Relaxed structures: P-3m1 NiTe2(0001) on P-6m2 WC(11-20)

7 cells of NiTe2(0001) on 6 of WC(11-20), with [41-50] along [1-103]; the film is strained by −1.2% and −3.6% in the plane and +4.0% along its normal. The learned potential PET-MAD placed the film on the substrate, for up to three pairs of terminations. DFT then relaxed up to 6 Å on each side of the interface, with the rest of the substrate held and the rest of the film rigid, and the same atoms of each slab alone.

The interface (48 C, 21 Ni, 42 Te and 48 W atoms), relaxed in r2SCAN+rVV10:
159
Lattice="8.4986 5.0315 0 -8.4986 5.0315 0 0 0 40.32" pbc="T T F"
W -2.833 2.423 7.044
W 0 2.423 7.044
W 2.833 2.423 7.044
W -2.833 7.454 7.044
W 0 7.454 7.044
W 2.833 7.454 7.044
C -1.415 0.961 7.077
C 1.417 0.961 7.077
C -4.248 5.992 7.077
C -1.416 5.992 7.077
C 1.417 5.992 7.077
C 4.25 5.992 7.077
W 0.001 0.006 8.341
W -5.665 5.037 8.341
W -2.832 5.037 8.341
W 0.001 5.037 8.341
W 2.834 5.037 8.341
W 5.667 5.038 8.341
C -4.25 3.365 8.373
C -1.417 3.365 8.373
C 1.415 3.365 8.373
C 4.248 3.365 8.373
C -1.417 8.396 8.373
C 1.415 8.396 8.373
W -2.833 2.526 9.842
W 0 2.526 9.842
W 2.833 2.526 9.842
C -7.084 5.867 9.842
C -4.251 5.867 9.842
C -1.418 5.867 9.842
C 1.415 5.867 9.842
C 4.248 5.867 9.842
C 7.08 5.867 9.842
W -2.833 7.557 9.842
W 0 7.557 9.842
W 2.833 7.557 9.842
W 0.001 0 11.287
C -4.252 3.351 11.291
C -1.419 3.351 11.291
C 1.414 3.351 11.291
C 4.247 3.351 11.291
W -5.665 5.031 11.287
W -2.832 5.031 11.287
W 0.001 5.031 11.287
W 2.834 5.031 11.287
W 5.667 5.031 11.287
C -1.419 8.382 11.291
C 1.414 8.382 11.291
C -1.417 0.838 12.741
C 1.415 0.838 12.741
W -2.835 2.516 12.746
W -0.003 2.515 12.747
W 2.829 2.515 12.745
C -4.253 5.872 12.738
C -1.419 5.874 12.733
C 1.415 5.875 12.736
C 4.247 5.873 12.738
W -2.835 7.55 12.746
W 2.831 7.549 12.747
W -0.003 7.551 12.748
W -0.002 0.006 14.196
C -4.251 3.358 14.194
C -1.42 3.359 14.195
C 1.411 3.354 14.191
C 4.246 3.361 14.19
W -5.67 5.039 14.199
W -2.838 5.035 14.185
W -0.004 5.037 14.179
W 2.827 5.042 14.188
W 5.663 5.038 14.187
C -1.419 8.391 14.199
C 1.409 8.388 14.204
C -1.419 5.881 15.629
W -0.008 7.547 15.65
C 1.413 0.838 15.672
W -2.839 2.53 15.675
W -0.003 2.527 15.675
W 2.82 2.527 15.668
C -4.251 5.89 15.665
C 1.407 5.883 15.662
C 4.243 5.876 15.656
C 7.082 5.868 15.675
W -2.852 7.556 15.657
W 2.84 7.555 15.668
C -4.287 3.497 16.921
C -1.417 3.5 16.932
C 1.431 3.486 16.904
C 4.253 3.514 16.898
W 2.814 4.981 17.05
C -1.43 8.498 17.013
C 1.405 8.479 16.978
W -5.662 5.023 17.086
W -2.831 4.974 17.068
W -0.022 4.997 17.055
W 5.637 5.007 17.052
W 0.01 10.041 17.067
Te -1.544 6.942 18.586
Te 1.785 8.352 19.178
Te -0.574 1.213 19.385
Te -5.322 6.748 19.418
Te 4.35 5.408 19.472
Te 0.774 4.707 19.67
Te -2.931 4.114 19.762
Ni -0.031 9.199 20.735
Ni -2.528 1.917 20.891
Ni 1.183 2.536 20.906
Ni 4.661 3.29 20.862
Ni -4.921 4.821 21.046
Ni 2.38 6.125 21.023
Ni -1.256 5.419 21.069
Te 6.403 4.691 22.033
Te 0.316 7.059 22.098
Te -6.947 5.494 22.237
Te -3.249 6.321 22.245
Te 3.92 7.65 22.256
Te -0.837 3.25 22.358
Te 2.742 3.99 22.391
Te -0.469 1.146 24.986
Te -2.897 4.021 24.986
Te 0.745 4.74 24.986
Te 4.388 5.458 24.986
Te -5.325 6.896 24.986
Te -1.683 7.615 24.986
Te 1.959 8.334 24.986
Ni -2.5 1.875 26.344
Ni 1.143 2.594 26.344
Ni 4.785 3.313 26.344
Ni -4.928 4.751 26.344
Ni -1.286 5.469 26.344
Ni 2.357 6.188 26.344
Ni -0.072 9.063 26.344
Te -0.887 3.326 27.701
Te 2.755 4.045 27.701
Te 6.397 4.764 27.701
Te -6.958 5.482 27.701
Te -3.316 6.201 27.701
Te 0.327 6.92 27.701
Te 3.969 7.639 27.701
Te -0.518 1.216 30.505
Te 3.124 1.935 30.505
Te -2.946 4.091 30.505
Te 0.696 4.81 30.505
Te 4.338 5.529 30.505
Te -1.732 7.685 30.505
Te 1.91 8.404 30.505
Ni -2.55 1.952 31.844
Ni 1.092 2.671 31.844
Ni 4.734 3.39 31.844
Ni -4.978 4.827 31.844
Ni -1.336 5.546 31.844
Ni 2.306 6.265 31.844
Ni -0.122 9.14 31.844
Te -0.941 3.405 33.231
Te 2.702 4.124 33.231
Te 6.344 4.843 33.231
Te -7.011 5.561 33.231
Te -3.369 6.28 33.231
Te 0.273 6.999 33.231
Te 3.916 7.718 33.231

The strained slab of P-3m1 NiTe2(0001) alone (21 Ni and 42 Te atoms), relaxed in r2SCAN+rVV10:
63
Lattice="8.4986 5.0315 0 -8.4986 5.0315 0 0 0 26.88" pbc="T T F"
Te -0.585 1.175 6.656
Te 3.057 1.894 6.656
Te -3.014 4.051 6.656
Te 0.629 4.769 6.656
Te 4.271 5.488 6.656
Te -1.8 7.644 6.656
Te 1.843 8.363 6.656
Ni -2.607 1.915 8.02
Ni 1.035 2.634 8.021
Ni 4.677 3.353 8.021
Ni -5.036 4.79 8.02
Ni -1.393 5.509 8.021
Ni 2.249 6.228 8.02
Ni -0.179 9.103 8.02
Te -0.987 3.378 9.344
Te 2.655 4.097 9.344
Te 6.297 4.815 9.344
Te -7.058 5.534 9.344
Te -3.415 6.253 9.344
Te 0.227 6.972 9.344
Te 3.869 7.69 9.344
Te -0.593 1.202 12.081
Te 3.049 1.92 12.081
Te -3.021 4.077 12.081
Te 0.621 4.795 12.081
Te 4.264 5.514 12.081
Te -1.807 7.67 12.081
Te 1.835 8.389 12.081
Ni -2.624 1.931 13.44
Ni 1.019 2.65 13.44
Ni 4.661 3.369 13.44
Ni -5.052 4.806 13.44
Ni -1.41 5.525 13.44
Ni 2.233 6.244 13.44
Ni -0.196 9.119 13.44
Te -1.011 3.382 14.796
Te 2.631 4.101 14.796
Te 6.273 4.819 14.796
Te -7.082 5.538 14.796
Te -3.44 6.257 14.796
Te 0.203 6.976 14.796
Te 3.845 7.695 14.796
Te -0.642 1.272 17.601
Te 3 1.99 17.601
Te -3.07 4.147 17.601
Te 0.572 4.865 17.601
Te 4.214 5.584 17.601
Te -1.856 7.741 17.601
Te 1.786 8.459 17.601
Ni -2.674 2.008 18.939
Ni 0.968 2.727 18.939
Ni 4.61 3.445 18.939
Ni -5.102 4.883 18.939
Ni -1.46 5.602 18.939
Ni 2.182 6.32 18.939
Ni -0.246 9.195 18.939
Te -1.065 3.461 20.326
Te 2.578 4.18 20.326
Te 6.22 4.898 20.326
Te -7.135 5.617 20.326
Te -3.493 6.336 20.326
Te 0.149 7.055 20.326
Te 3.792 7.774 20.326
